Relaxed structures from a DFT study of these cases:
- an O vacancy with 2 N in place of 2 O beside it near the interface of amorphous SiO2 on amorphous InGaZnO4 (model 2)
- an O vacancy near the interface of amorphous SiO2 on amorphous InGaZnO4 (model 2)

They can include metastable forms and reference structures, such as a clean host or a free molecule. Learned potentials proposed many of the starting structures, and made any amorphous part.

A periodic cell (Ga20In20N2O147Si35Zn20, charge +4, net moment 2 μB), relaxed in r2SCAN:
244
Lattice="11 0 0 0 11 0 0 0 26.7144" pbc="T T T"
O 4.788 3.192 0.004
O 7.054 1.504 0.145
In 8.505 5.844 0.091
O 3.601 8.986 0.113
Zn 9.083 1.125 0.171
Zn 10.83 3.481 0.571
O 7.274 4.005 0.593
O 6.782 6.928 0.745
Zn 5.921 0.158 0.768
O 6.814 9.476 0.871
O 9.796 10.48 0.909
Ga 2.631 10.439 1.019
Zn 2.774 7.476 1.168
O 9.807 7.71 1.173
O 4.318 0.015 1.724
Zn 2.5 2.476 1.658
O 4.048 6.145 1.685
O 9.68 2.345 1.812
O 1.534 9.112 1.77
O 1.156 4.001 1.997
O 1.728 0.777 2.111
O 9.179 5.299 2.092
In 8.562 9.127 2.117
Zn 10.836 6.511 2.247
Zn 10.71 0.621 2.308
In 8.035 3.429 2.524
In 5.824 6.553 2.567
O 1.587 6.75 2.937
O 3.557 3.179 3.083
In 2.929 5.144 3.142
O 6.784 1.994 3.408
O 7.551 7.586 3.438
Ga 4.705 10.191 3.355
Ga 1.792 8.519 3.546
O 9.123 10.669 3.459
In 0.2 3.434 3.733
O 6.909 5.006 3.723
O 3.705 8.668 3.667
Ga 8.624 5.963 3.803
O 6.492 10.149 3.759
Zn 4.966 2.287 3.936
Zn 2.079 0.697 4.113
Ga 7.622 0.561 4.181
O 0.301 1.486 4.284
O 4.031 0.528 4.449
O 9.309 3.978 4.355
O 4.591 6.14 4.419
O 10.175 6.753 4.36
O 1.092 9.899 4.58
Zn 6.965 8.618 5.041
O 1.743 4.538 5.066
Zn 10.231 10.919 5.055
Ga 5.901 5.089 5.371
Ga 3.876 7.609 5.41
O 1.962 7.678 5.516
O 8.637 1.102 5.675
O 4.788 3.537 5.683
In 0.456 6.234 5.897
O 5.177 8.883 5.967
Ga 2.924 3.474 6.114
O 8.384 9.337 6.13
In 9.148 3.034 6.234
O 2.597 1.64 6.268
O 6.836 6.492 6.306
Ga 1.211 9.307 6.403
In 4.332 10.989 6.488
O 7.282 3.977 6.617
O 6.201 0.831 6.675
O 0.054 10.767 6.843
O 0.12 2.917 6.878
O 9.827 5.245 6.974
O 4.148 6.543 7.009
Ga 0.979 1.309 7.099
Zn 5.913 2.651 7.131
Zn 7.889 0.048 7.222
O 2.789 9.738 7.236
Ga 8.034 5.566 7.403
Zn 5.704 7.652 7.491
O 0.015 8.149 7.477
Ga 9.196 8.609 7.552
O 3.023 3.873 7.94
Zn 0.246 4.385 8.121
O 1.351 6.01 8.105
Ga 3.203 5.736 8.311
O 8.379 7.196 8.488
O 4.174 0.649 8.633
O 9.003 1.973 8.591
O 8.558 9.914 8.784
O 1.188 1.39 8.965
O 5.576 8.74 9.026
Zn 2.913 2.249 9.116
O 6.034 2.92 9.137
In 3.614 9.595 9.131
O 8.154 4.739 9.217
Ga 0.931 7.595 9.174
Ga 7.841 2.965 9.589
O 2.817 7.649 9.627
Ga 10.557 1.877 9.656
O 4.377 5.665 9.783
Ga 9.119 6.133 9.882
O 0.864 9.38 9.932
Zn 10.095 10.053 9.931
N 10.86 3.801 10.01
Ga 5.042 4.068 10.296
In 7.195 8.692 10.307
In 5.245 1.05 10.401
O 10.719 6.851 10.418
N 0.935 4.006 10.635
O 3.941 2.671 10.766
O 10.311 0.706 11.046
Ga 3.867 7.038 11.107
O 3.648 10.603 11.053
O 7.568 2.147 11.247
O 8.138 6.79 11.274
O 6.428 10.558 11.306
O 8.955 9.283 11.455
In 1.701 10.064 11.681
O 5.543 7.755 11.78
In 8.398 0.297 11.934
O 5.809 4.555 11.928
Ga 1.383 4.873 12.218
O 3.033 5.814 12.277
In 9.915 7.593 12.414
O 2.977 8.459 12.377
In 4.821 9.609 12.603
Zn 7.01 3.117 12.806
In 6.87 6.203 12.815
O 2.209 3.582 13.244
O 0.36 6.063 13.196
O 0.351 9.001 13.283
In 4.189 4.306 13.409
O 1.577 0.214 13.491
Zn 1.969 7.283 13.493
O 5.385 2.585 13.718
O 8.062 4.504 13.652
O 8.245 0.388 13.929
O 8.449 7.206 13.9
O 10.262 3.124 13.956
In 1.023 2.127 14.149
O 4.955 10.932 14.082
O 5.268 6.036 14.235
Si 0.768 10.101 14.432
Si 4.979 1.365 14.752
Si 9.074 3.855 14.753
O 10.636 0.088 15.06
O 3.43 1.833 15.168
O 3.918 8.166 15.249
Si 9.002 10.807 15.208
Zn 0.741 5.204 15.267
Si 8.088 7.87 15.339
O 6.484 8.131 15.261
O 1.779 6.808 15.41
Si 5.189 7.17 15.424
O 8.963 9.205 15.411
O 1.657 9.432 15.585
O 8.141 2.931 15.679
O 1.435 3.422 15.808
O 9.836 4.96 15.817
O 5.96 1.471 16.044
O 3.96 4.208 16.149
Si 2.494 8.117 16.076
Si 2.925 2.948 16.258
O 8.41 0.471 16.531
Si 7.459 1.771 16.6
O 8.369 6.918 16.605
O 5.111 6.448 16.849
Si 9.287 5.742 17.226
Si 4.686 4.999 17.417
O 2.9 2.215 17.648
O 2.729 8.077 17.634
O 5.976 4.221 17.894
O 7.501 2.226 18.138
O 8.501 4.688 18.103
O 10.495 6.349 18.098
O 0.623 0.981 18.436
O 3.622 5.078 18.605
Si 7.314 3.739 18.658
Si 1.861 1.983 18.856
O 1.245 3.403 19.288
Si 2.624 8.184 19.26
O 9.844 9.94 19.256
Si 10.78 0.23 19.622
O 1.133 7.704 19.631
Si 10.846 6.74 19.681
O 3.018 9.682 19.665
O 2.819 1.326 19.971
O 3.649 7.217 20.026
O 7.271 3.821 20.243
Si 3.774 5.618 20.152
O 9.819 1.292 20.398
O 9.669 7.596 20.384
O 0.088 5.372 20.515
Si 9.241 9.145 20.586
Si 2.522 10.879 20.633
Si 1.188 4.19 20.705
O 5.216 5.316 20.745
O 0.921 10.755 20.686
O 7.651 9.189 20.929
O 2.611 4.908 21.006
Si 6.395 4.473 21.442
Si 9.33 0.712 21.846
O 0.931 3.05 21.825
O 9.778 10.102 21.833
O 7.714 0.646 21.979
O 3.166 10.869 22.082
Si 7.184 10.102 22.219
O 5.746 3.257 22.275
O 7.282 5.455 22.331
O 5.588 9.974 22.281
O 10.033 1.602 22.99
Si 4.401 10.707 23.082
Si 0.465 2.337 23.198
O 8.796 7.412 23.333
O 9.614 4.99 23.44
Si 8.252 5.89 23.544
O 4.989 1.099 23.652
Si 5.324 2.669 23.691
O 7.795 9.74 23.688
O 1.409 1.259 23.997
O 3.95 3.386 24.224
O 0.496 3.495 24.31
O 0.951 6.019 24.266
Si 8.864 8.692 24.323
O 3.859 9.863 24.34
Si 10.789 4.912 24.517
O 10.317 9.197 24.747
O 6.498 2.972 24.784
O 3.268 7.284 24.78
O 7.591 5.686 24.978
Si 4.042 8.607 25.314
Si 2.083 6.347 25.367
O 5.627 8.293 25.393
Si 1.258 1.241 25.619
Si 3.484 3.526 25.75
O 8.206 8.232 25.773
O 2.736 4.941 25.964
O 10.298 4.924 26.09
O 10.849 1.787 26.211
O 1.59 10.768 26.211
O 2.434 2.32 26.274
Si 6.411 2.979 26.398
Si 6.769 8.242 26.497
O 1.354 7.146 26.578
In 0.06 8.988 26.646

A periodic cell (Ga20In20N2O147Si35Zn20, charge +4, net moment 2 μB), relaxed in r2SCAN:
244
Lattice="11 0 0 0 11 0 0 0 26.7144" pbc="T T T"
O 7.101 1.329 0.081
O 3.704 9.03 0.178
O 7.411 3.811 0.485
Zn 10.893 3.491 0.603
O 6.82 6.807 0.695
Zn 5.943 0.031 0.836
O 9.775 10.473 0.797
O 6.894 9.383 0.879
Ga 2.691 10.478 1.085
Zn 2.843 7.513 1.222
O 9.939 7.797 1.287
Zn 2.573 2.518 1.693
O 4.096 6.152 1.689
O 4.337 0.086 1.817
O 1.593 9.166 1.805
O 9.929 2.434 2.032
O 1.239 4.061 2.017
O 9.181 5.303 1.997
Zn 10.701 0.593 2.111
O 1.679 0.858 2.199
In 8.631 9.152 2.158
Zn 10.913 6.488 2.253
In 8.106 3.43 2.503
In 5.858 6.594 2.554
O 1.671 6.802 2.95
O 3.647 3.222 3.087
In 2.974 5.177 3.182
O 6.829 2.04 3.405
O 7.58 7.62 3.381
O 9.225 10.82 3.382
Ga 4.736 10.282 3.484
Ga 1.836 8.555 3.594
In 0.23 3.347 3.68
O 6.945 5.033 3.667
Ga 8.659 6.003 3.72
O 3.749 8.746 3.712
O 6.553 10.218 3.741
Zn 5.016 2.339 4.03
Zn 2.075 0.69 4.144
Ga 7.69 0.617 4.176
O 9.356 4.024 4.304
O 10.24 6.741 4.255
O 4.604 6.213 4.428
O 4.029 0.599 4.581
O 1.085 9.95 4.577
O 0.561 1.7 4.866
Zn 7.017 8.632 5.035
O 1.779 4.602 5.113
Zn 10.112 10.716 5.141
Ga 5.942 5.154 5.316
Ga 3.948 7.7 5.454
O 2.021 7.766 5.535
O 8.614 1.151 5.72
O 4.86 3.629 5.686
O 8.67 9.304 5.762
In 0.494 6.316 5.858
O 5.272 8.995 5.984
In 9.134 3.139 6.156
Ga 3.023 3.652 6.159
O 6.841 6.582 6.164
Ga 1.258 9.405 6.436
O 2.756 1.843 6.574
O 7.297 4.063 6.649
In 4.392 0.086 6.663
O 6.155 1.069 6.893
Ga 0.928 1.463 6.851
O 9.838 5.359 6.859
O 0.071 10.824 6.856
O 4.196 6.705 7.079
O 10.832 2.905 7.305
Ga 8.059 5.69 7.291
O 2.843 9.832 7.28
Zn 5.862 2.893 7.367
O 10.99 8.203 7.36
Ga 9.174 8.733 7.367
Zn 7.903 0.549 7.516
Zn 5.758 7.796 7.556
O 3.223 4.082 7.963
O 1.305 6.075 8.106
Zn 0.048 4.608 8.24
O 8.165 7.383 8.23
Ga 3.181 5.944 8.363
O 8.52 10.022 8.58
O 1.249 1.36 8.83
O 8.812 1.907 8.837
Zn 2.945 2.274 8.781
O 4.16 0.736 8.998
Ga 0.776 7.701 9.106
O 5.396 8.918 9.068
O 8.297 4.911 9.162
In 3.402 9.755 9.306
Ga 10.62 1.871 9.429
O 6.049 3.132 9.388
O 2.654 7.728 9.596
O 0.828 9.531 9.746
Ga 7.878 3.199 9.785
Ga 8.741 6.56 9.814
Zn 10.016 10.134 9.786
O 4.222 5.83 9.933
N 10.977 3.725 10.013
O 10.379 7.203 10.212
In 7.009 9.326 10.214
Ga 5.019 4.284 10.397
O 3.581 3.056 10.73
O 6.674 0.283 10.943
O 10.519 0.742 10.99
In 4.833 1.189 11.005
N 0.444 4.005 11.149
O 7.65 7.235 11.116
Ga 3.458 7.122 11.199
O 8.793 9.635 11.309
O 3.375 10.62 11.388
O 8.348 2.877 11.549
In 1.229 10.28 11.635
Ga 2.296 3.982 11.712
In 8.521 0.719 11.917
O 5.907 4.672 11.937
O 4.959 7.944 11.991
O 2.729 5.723 12.278
In 9.364 7.937 12.403
O 2.291 8.36 12.381
Zn 9.87 4.452 12.466
In 6.358 6.517 12.675
Zn 6.907 3.315 12.937
O 10.449 6.255 12.875
O 5.451 2.022 13.043
Zn 1.169 6.936 13.146
O 10.857 9.295 13.144
In 3.957 9.403 13.154
O 2.346 3.422 13.434
O 1.496 0.155 13.628
O 7.873 7.347 13.849
O 8.246 0.328 13.883
O 10.296 3.115 13.889
O 8.169 4.454 13.861
O 5.143 10.647 14.135
In 0.987 2.075 14.318
In 3.222 5.053 14.384
O 5.04 6.197 14.397
Si 0.498 10.077 14.412
Si 5.145 1.212 14.456
Si 9.228 3.817 14.935
O 1.921 6.572 15.047
O 3.682 1.644 15.08
O 10.498 0.07 15.215
Si 8.868 10.717 15.217
O 3.795 8.341 15.307
Si 7.921 7.803 15.42
O 1.302 9.113 15.394
O 8.874 9.099 15.358
O 6.15 1.73 15.62
Si 5.026 7.284 15.635
O 8.557 2.698 15.838
O 6.364 8.129 15.775
O 10.004 4.876 15.883
Si 2.276 7.931 15.89
O 1.56 2.868 16.052
O 3.914 4.02 16.222
Si 3.096 2.534 16.303
O 8.141 0.257 16.545
Si 7.483 1.726 16.541
O 8.43 6.771 16.529
O 4.575 6.427 16.915
Si 9.428 5.663 17.191
O 6.25 4.505 17.445
Si 4.712 4.892 17.417
O 2.317 7.883 17.469
O 3.249 1.864 17.731
O 7.29 2.251 18.046
O 8.684 4.597 18.142
O 10.523 6.39 18.119
O 0.81 0.811 18.478
Si 7.322 3.815 18.477
O 4.016 4.615 18.815
Si 2.097 1.772 18.883
Si 2.546 8.01 19.084
O 1.518 3.226 19.268
O 9.928 9.81 19.297
O 3.012 9.5 19.469
Si 10.907 0.082 19.635
O 3.689 7.025 19.617
Si 10.867 6.61 19.709
O 1.179 7.543 19.774
O 6.98 3.947 20.019
O 2.949 1.099 20.081
Si 3.857 5.529 20.174
O 9.962 1.169 20.406
O 0.101 5.158 20.409
O 9.731 7.468 20.483
Si 1.28 4.063 20.639
Si 9.336 9.03 20.642
Si 2.603 10.603 20.593
O 1.005 10.54 20.706
O 2.619 4.912 20.988
O 7.748 9.095 20.998
O 5.181 5.53 21.058
Si 6.413 4.554 21.403
O 1.039 2.948 21.796
Si 9.447 0.62 21.856
O 9.87 10.008 21.883
O 7.83 0.569 22.009
O 3.243 10.396 22.03
O 7.528 5.406 22.16
O 5.847 3.313 22.258
Si 7.308 10.026 22.28
O 5.723 9.863 22.385
O 10.134 1.539 22.996
Si 4.46 10.596 23.045
Si 0.568 2.281 23.182
O 8.917 7.364 23.337
O 4.891 1.113 23.351
O 9.771 4.959 23.399
Si 8.389 5.826 23.452
Si 5.342 2.626 23.595
O 7.922 9.696 23.766
O 1.488 1.206 24.026
O 4.009 3.356 24.215
O 0.62 3.454 24.29
O 1.071 5.993 24.302
Si 8.976 8.614 24.358
O 3.989 9.941 24.444
Si 10.916 4.875 24.503
O 6.525 2.758 24.721
O 7.638 5.55 24.834
O 3.334 7.339 24.83
O 10.415 9.142 24.799
Si 2.19 6.347 25.407
O 5.709 8.277 25.413
Si 4.133 8.643 25.373
Si 1.306 1.25 25.643
Si 3.565 3.504 25.745
O 8.304 8.079 25.785
O 2.875 4.944 25.975
O 10.367 4.878 26.06
O 10.858 1.776 26.212
O 2.461 2.347 26.301
Si 6.47 2.812 26.332
O 1.642 10.804 26.293
Si 6.859 8.156 26.502
Zn 9.075 0.962 26.559
O 1.443 7.12 26.626
O 4.872 3.104 26.691
In 8.483 5.683 26.69
In 0.151 8.945 26.694

A periodic cell (Ga20In20N2O147Si35Zn20, charge +3, net moment 1 μB), relaxed in r2SCAN:
244
Lattice="11 0 0 0 11 0 0 0 26.7144" pbc="T T T"
O 4.775 3.191 0.01
O 7.034 1.493 0.141
In 8.47 5.81 0.108
O 3.584 9.003 0.112
Zn 9.069 1.134 0.187
Zn 10.801 3.487 0.617
O 7.256 3.991 0.621
Zn 5.924 0.147 0.79
O 6.758 6.911 0.75
O 6.826 9.47 0.894
Ga 2.614 10.456 1.018
O 9.787 10.509 0.969
Zn 2.772 7.495 1.197
O 9.794 7.762 1.252
O 4.307 0.016 1.716
Zn 2.454 2.507 1.676
O 4.05 6.172 1.717
O 9.624 2.345 1.775
O 1.544 9.119 1.794
O 1.122 4.021 2.036
O 1.707 0.792 2.082
O 9.172 5.305 2.101
In 8.549 9.19 2.213
Zn 10.829 6.518 2.264
Zn 10.655 0.683 2.367
In 8.032 3.409 2.576
In 5.839 6.554 2.595
O 1.583 6.757 2.962
O 3.551 3.212 3.064
In 2.951 5.174 3.192
Ga 4.692 10.194 3.342
O 6.757 2.009 3.469
O 7.558 7.581 3.466
Ga 1.78 8.526 3.578
O 9.045 10.734 3.559
O 6.921 5.003 3.741
O 3.697 8.674 3.687
Ga 8.636 5.957 3.828
O 6.47 10.137 3.751
Zn 4.93 2.308 3.942
In 0.27 3.51 3.852
Zn 2.059 0.682 4.072
O 0.325 1.522 4.236
O 3.978 0.534 4.418
Ga 7.498 0.594 4.403
O 9.331 3.986 4.374
O 4.631 6.151 4.442
O 10.184 6.746 4.396
O 1.07 9.918 4.594
Zn 10.26 0.002 5.09
O 1.78 4.571 5.132
Zn 6.967 8.629 5.05
Ga 5.942 5.08 5.408
Ga 3.881 7.615 5.415
O 1.973 7.718 5.532
O 8.744 1.151 5.748
O 4.761 3.568 5.716
In 0.443 6.306 5.968
O 5.185 8.869 6.004
O 6.307 0.825 6.227
Ga 2.928 3.495 6.245
O 8.358 9.326 6.178
In 9.199 3.086 6.294
O 6.899 6.494 6.327
O 2.702 1.653 6.409
Ga 1.227 9.363 6.433
In 4.376 10.976 6.435
O 7.28 3.993 6.605
O 0.208 2.912 6.886
O 0.12 10.839 6.885
Zn 5.968 2.571 6.99
O 9.824 5.2 7.011
O 4.143 6.533 6.994
Zn 7.933 0.074 7.232
Ga 1.094 1.326 7.251
O 2.798 9.802 7.278
Ga 8.045 5.579 7.501
Zn 5.748 7.58 7.472
O 0.014 8.204 7.463
Ga 9.177 8.576 7.591
O 2.879 3.978 8.053
Zn 0.348 4.39 8.109
O 1.312 6.104 8.09
Ga 3.165 5.85 8.336
O 4.85 0.216 8.488
O 8.91 2.018 8.495
O 8.536 7.136 8.606
O 8.548 9.922 8.786
O 5.92 2.892 8.983
O 1.111 1.51 9.114
In 3.829 9.484 9.064
Ga 0.91 7.667 9.197
O 5.631 8.361 9.153
O 7.99 4.738 9.256
Ga 7.705 2.949 9.496
Ga 10.42 2.071 9.645
O 2.827 7.654 9.615
Zn 2.367 2.869 9.709
O 4.358 5.665 9.779
O 0.831 9.438 9.928
Zn 10.089 10.165 9.923
N 10.638 4.029 10.009
Ga 9.369 5.769 10.02
Ga 5.068 4.071 10.2
In 5.229 1.052 10.315
In 7.344 8.507 10.27
O 10.84 6.865 10.498
N 0.897 4.036 10.553
O 3.96 2.703 10.784
O 3.685 10.606 10.941
O 10.105 0.847 10.979
O 7.347 2.086 11.131
Ga 3.948 7.044 11.09
O 6.418 10.469 11.24
O 8.299 6.624 11.301
O 8.984 9.257 11.447
In 1.792 10.037 11.623
O 5.825 4.548 11.85
O 5.621 7.692 11.831
In 8.29 0.256 11.885
Ga 1.357 4.961 12.094
O 3.034 5.858 12.251
O 3.062 8.474 12.344
In 9.951 7.586 12.402
In 4.911 9.607 12.533
Zn 6.993 3.103 12.728
In 6.918 6.162 12.8
O 2.188 3.585 13.068
O 0.381 6.045 13.225
In 4.174 4.278 13.269
O 0.427 8.961 13.26
O 1.549 0.228 13.408
Zn 2.018 7.304 13.471
O 8.053 4.446 13.622
O 5.384 2.59 13.683
O 8.207 0.329 13.894
O 10.219 3.052 13.943
O 8.487 7.166 13.91
In 1.037 2.164 14.026
O 4.918 10.94 14.022
O 5.272 5.969 14.208
Si 0.789 10.106 14.38
Si 4.964 1.367 14.701
Si 9.057 3.812 14.74
O 10.616 0.037 15.005
O 3.412 1.847 15.102
Zn 0.709 5.25 15.153
O 3.926 8.132 15.208
O 6.483 8.075 15.232
Si 8.986 10.771 15.17
Si 8.087 7.827 15.335
O 1.748 6.858 15.399
Si 5.183 7.116 15.378
O 8.936 9.177 15.43
O 1.716 9.49 15.54
O 8.108 2.927 15.684
O 1.444 3.474 15.683
O 9.825 4.926 15.795
O 5.936 1.446 16.006
Si 2.506 8.146 16.042
O 3.963 4.186 16.149
Si 2.899 2.96 16.19
O 8.404 0.462 16.49
Si 7.432 1.745 16.573
O 8.352 6.872 16.608
O 5.091 6.432 16.825
Si 9.284 5.697 17.211
Si 4.688 4.981 17.399
O 2.812 2.199 17.565
O 2.743 8.116 17.604
O 5.994 4.23 17.877
O 7.459 2.186 18.12
O 8.526 4.627 18.102
O 10.478 6.324 18.093
O 0.584 0.977 18.43
Si 7.311 3.705 18.643
O 3.638 5.045 18.603
Si 1.834 1.974 18.816
Si 2.627 8.177 19.229
O 1.238 3.393 19.279
O 9.838 9.931 19.276
Si 10.767 0.228 19.63
O 1.136 7.687 19.59
Si 10.847 6.725 19.665
O 3.016 9.666 19.672
O 2.822 1.314 19.905
O 3.65 7.203 19.99
Si 3.781 5.606 20.139
O 7.251 3.791 20.231
O 9.807 1.284 20.412
O 9.687 7.588 20.393
O 0.096 5.365 20.511
Si 9.251 9.133 20.609
Si 2.529 10.886 20.612
Si 1.193 4.179 20.698
O 0.927 10.769 20.684
O 5.218 5.317 20.756
O 2.617 4.898 20.995
O 7.663 9.171 20.96
Si 6.398 4.46 21.438
O 0.938 3.04 21.82
Si 9.336 0.705 21.866
O 9.792 10.097 21.851
O 7.721 0.632 22.006
O 3.189 10.907 22.055
Si 7.192 10.089 22.247
O 5.744 3.255 22.287
O 7.304 5.435 22.317
O 5.594 9.97 22.296
O 10.037 1.609 22.997
Si 4.4 10.711 23.081
Si 0.472 2.343 23.203
O 8.795 7.401 23.348
O 9.621 4.984 23.448
Si 8.255 5.875 23.549
O 4.988 1.098 23.664
Si 5.318 2.671 23.706
O 7.801 9.725 23.715
O 1.408 1.261 24.003
O 3.94 3.386 24.232
O 0.514 3.509 24.305
O 0.943 6.032 24.295
O 3.841 9.848 24.317
Si 8.865 8.671 24.353
Si 10.789 4.915 24.536
O 6.489 2.976 24.798
O 3.269 7.281 24.805
O 10.312 9.182 24.79
O 7.583 5.663 24.975
Si 4.038 8.615 25.323
Si 2.076 6.355 25.399
O 5.628 8.321 25.417
Si 1.241 1.246 25.629
Si 3.471 3.525 25.761
O 8.202 8.196 25.792
O 2.73 4.942 25.98
O 10.283 4.919 26.102
O 10.832 1.802 26.202
O 1.568 10.769 26.209
O 2.419 2.325 26.278
Si 6.397 2.972 26.416
Si 6.77 8.239 26.526
O 1.348 7.149 26.611
In 0.034 9.004 26.709

A periodic cell (Ga20In20N2O147Si35Zn20, charge +4), relaxed in r2SCAN:
244
Lattice="11 0 0 0 11 0 0 0 26.7144" pbc="T T T"
O 4.789 3.191 0.016
In 8.495 5.846 0.093
O 3.594 8.989 0.11
Zn 9.083 1.13 0.183
O 7.058 1.506 0.162
Zn 10.832 3.489 0.574
O 7.276 4.004 0.606
O 6.765 6.923 0.749
Zn 5.918 0.156 0.77
O 6.809 9.473 0.872
O 9.789 10.482 0.915
Ga 2.627 10.438 1.024
Zn 2.773 7.476 1.169
O 9.798 7.717 1.18
O 4.316 0.012 1.729
Zn 2.496 2.475 1.669
O 4.032 6.143 1.703
O 9.698 2.359 1.849
O 1.536 9.106 1.777
O 1.16 4.005 1.999
O 1.72 0.774 2.12
O 9.178 5.306 2.101
In 8.552 9.132 2.13
Zn 10.705 0.608 2.322
Zn 10.828 6.521 2.252
In 8.032 3.436 2.542
In 5.815 6.553 2.578
O 1.57 6.747 2.964
O 3.535 3.174 3.114
In 2.914 5.143 3.16
O 6.783 2 3.425
O 7.54 7.593 3.441
Ga 4.713 10.188 3.36
O 9.127 10.671 3.469
Ga 1.798 8.518 3.552
In 0.173 3.413 3.71
O 6.909 5.011 3.732
O 3.712 8.662 3.668
Ga 8.613 5.974 3.81
O 6.501 10.149 3.764
Zn 4.964 2.291 3.939
Zn 2.083 0.692 4.119
Ga 7.622 0.565 4.205
O 0.317 1.486 4.32
O 4.033 0.526 4.449
O 9.312 3.996 4.377
O 4.607 6.133 4.428
O 10.145 6.792 4.374
O 1.106 9.89 4.594
O 1.708 4.532 5.093
Zn 6.995 8.626 5.062
Zn 10.233 10.909 5.074
Ga 5.928 5.101 5.404
Ga 3.891 7.603 5.407
O 1.979 7.664 5.538
O 8.659 1.112 5.671
O 4.771 3.552 5.701
In 0.42 6.265 5.897
O 5.184 8.879 5.967
Ga 2.918 3.47 6.107
O 8.42 9.331 6.153
O 2.611 1.637 6.289
In 9.135 3.051 6.258
O 6.89 6.52 6.327
Ga 1.238 9.297 6.418
In 4.352 10.985 6.484
O 6.229 0.816 6.631
O 7.266 4.012 6.6
O 0.068 10.747 6.859
O 0.08 2.849 6.963
O 9.874 5.204 7.027
O 4.186 6.513 6.995
Ga 1.006 1.27 7.119
Zn 5.923 2.634 7.084
Zn 7.933 0.071 7.25
O 2.809 9.757 7.253
Ga 8.066 5.582 7.456
Zn 5.73 7.647 7.485
O 0.056 8.144 7.49
Ga 9.227 8.59 7.58
O 2.858 3.889 7.949
Zn 0.512 4.349 8.008
O 1.377 6.043 8.196
Ga 3.221 5.759 8.305
O 8.867 1.967 8.48
O 4.21 0.66 8.642
O 8.515 7.153 8.564
O 8.591 9.903 8.791
O 1.141 1.445 8.988
O 5.642 8.714 9.022
Zn 2.91 2.205 9.142
O 5.94 2.947 9.061
In 3.701 9.608 9.132
O 8.063 4.737 9.227
Ga 0.965 7.649 9.224
Ga 10.459 1.971 9.535
Ga 7.733 2.962 9.517
O 2.864 7.708 9.637
O 4.376 5.672 9.764
Ga 9.305 5.934 9.937
Zn 10.125 10.108 9.949
O 0.892 9.437 9.954
N 10.637 3.942 10.095
Ga 5.024 4.074 10.285
In 7.297 8.601 10.274
In 5.276 1.069 10.436
O 10.834 6.865 10.496
O 3.924 2.679 10.767
N 0.629 3.77 10.818
O 10.155 0.827 10.936
Ga 3.912 7.058 11.097
O 3.708 10.603 11.059
O 7.393 2.114 11.169
O 8.255 6.7 11.271
O 6.448 10.503 11.276
O 8.992 9.277 11.46
In 1.788 10.033 11.703
O 5.611 7.727 11.753
In 8.355 0.292 11.898
O 5.797 4.563 11.906
Ga 1.357 4.954 12.135
O 3.027 5.841 12.221
In 9.944 7.598 12.422
O 3.06 8.454 12.401
In 4.911 9.593 12.595
Zn 6.985 3.113 12.777
In 6.909 6.185 12.786
O 2.187 3.652 13.19
O 0.379 6.082 13.24
O 0.41 8.998 13.281
In 4.17 4.327 13.382
O 1.569 0.238 13.465
Zn 2.001 7.301 13.506
O 8.054 4.476 13.625
O 5.363 2.599 13.697
O 8.237 0.398 13.896
O 10.241 3.106 13.931
O 8.461 7.188 13.897
In 1.038 2.172 14.072
O 4.946 10.95 14.053
O 5.264 6.045 14.202
Si 0.783 10.122 14.426
Si 4.963 1.379 14.732
Si 9.067 3.841 14.739
O 10.626 0.083 15.038
O 3.41 1.848 15.137
Zn 0.728 5.234 15.206
O 6.487 8.126 15.239
Si 8.994 10.809 15.175
Si 8.091 7.865 15.325
O 3.93 8.174 15.255
O 1.783 6.837 15.422
Si 5.192 7.164 15.405
O 8.955 9.207 15.376
O 1.684 9.471 15.583
O 8.128 2.93 15.67
O 1.424 3.449 15.758
O 9.823 4.954 15.799
O 5.94 1.481 16.026
O 3.949 4.212 16.136
Si 2.505 8.143 16.08
Si 2.901 2.962 16.228
O 8.389 0.464 16.499
Si 7.443 1.767 16.582
O 8.375 6.925 16.599
O 5.128 6.434 16.828
Si 9.28 5.734 17.212
Si 4.68 4.995 17.403
O 2.864 2.224 17.615
O 2.743 8.105 17.639
O 5.956 4.201 17.893
O 7.494 2.215 18.123
O 8.48 4.684 18.085
O 10.484 6.332 18.097
O 0.607 0.978 18.432
Si 7.303 3.727 18.646
O 3.617 5.088 18.592
Si 1.847 1.982 18.837
O 1.229 3.396 19.287
Si 2.623 8.183 19.264
O 9.844 9.937 19.264
Si 10.773 0.233 19.626
O 1.131 7.694 19.618
Si 10.841 6.731 19.674
O 3.013 9.676 19.691
O 2.821 1.325 19.94
O 3.646 7.213 20.029
Si 3.771 5.613 20.143
O 7.264 3.807 20.234
O 9.807 1.289 20.403
O 9.67 7.592 20.384
O 0.085 5.369 20.519
Si 9.241 9.14 20.591
Si 2.521 10.893 20.632
Si 1.183 4.185 20.702
O 5.21 5.301 20.742
O 0.919 10.777 20.695
O 7.65 9.183 20.935
O 2.609 4.899 20.996
Si 6.392 4.46 21.435
O 0.931 3.049 21.831
O 9.777 10.098 21.84
Si 9.327 0.707 21.852
O 7.712 0.64 21.991
O 3.171 10.911 22.08
Si 7.18 10.096 22.223
O 5.75 3.246 22.281
O 7.28 5.441 22.327
O 5.582 9.973 22.282
O 10.031 1.598 22.995
Si 4.399 10.712 23.082
Si 0.462 2.335 23.201
O 8.788 7.401 23.337
O 9.609 4.982 23.443
Si 8.244 5.878 23.544
O 4.999 1.091 23.674
Si 5.329 2.663 23.7
O 7.786 9.729 23.695
O 1.403 1.258 24.008
O 3.954 3.38 24.233
O 0.49 3.491 24.319
O 0.945 6.015 24.274
Si 8.855 8.68 24.326
O 3.843 9.856 24.328
Si 10.782 4.909 24.52
O 6.501 2.969 24.796
O 3.262 7.279 24.788
O 10.308 9.186 24.754
O 7.584 5.674 24.979
Si 4.034 8.608 25.31
Si 2.078 6.342 25.374
O 5.62 8.299 25.395
Si 1.253 1.242 25.629
Si 3.485 3.522 25.758
O 8.197 8.217 25.778
O 2.734 4.936 25.97
O 10.289 4.925 26.094
O 10.845 1.791 26.227
O 1.579 10.768 26.222
O 2.434 2.317 26.285
Si 6.412 2.979 26.41
Si 6.76 8.238 26.501
O 1.349 7.14 26.587
In 0.053 8.987 26.651
